Relaxed crystal structures

TaP (Fm-3m), no spin, relaxed in r2SCAN:
{"group": "Fm-3m", "cell": {"a": 5.044}, "sites": [["Ta", "4a", 0, 0, 0], ["P", "4b", 0.5, 0.5, 0.5]]}

Zr2TiTaP2 (Immm), relaxed in r2SCAN:
{"group": "Immm", "cell": {"a": 3.719, "b": 3.782, "c": 14.354}, "sites": [["Ti", "2b", 0, 0.5, 0.5], ["Ta", "2d", 0.5, 0, 0.5], ["Zr", "4i", 0, 0, 0.3229], ["P", "4i", 0, 0, 0.1301]]}

Zr2TiTaP2 (P-4m2), relaxed in r2SCAN:
{"group": "P-4m2", "cell": {"a": 3.724, "c": 7.264}, "sites": [["Ti", "1a", 0, 0, 0], ["Ta", "1b", 0.5, 0.5, 0], ["P", "2g", 0, 0.5, 0.2567], ["Zr", "2g", 0, 0.5, 0.6384]]}

HfP (Fm-3m), relaxed in PBEsol:
{"group": "Fm-3m", "cell": {"a": 5.181}, "sites": [["Hf", "4a", 0, 0, 0], ["P", "4b", 0.5, 0.5, 0.5]]}

ThZrP2 (R-3m), relaxed in r2SCAN:
{"group": "R-3m", "cell": {"a": 3.948, "c": 19.266}, "sites": [["Th", "3a", 0, 0, 0], ["Zr", "3b", 0, 0, 0.5], ["P", "6c", 0, 0, 0.2418]]}

InP3 (R-3m), relaxed in r2SCAN:
{"group": "R-3m", "cell": {"a": 7.485, "c": 10.084}, "sites": [["In", "6c", 0, 0, 0.2712], ["P", "18h", 0.5178, 0.4822, 0.2804]]}
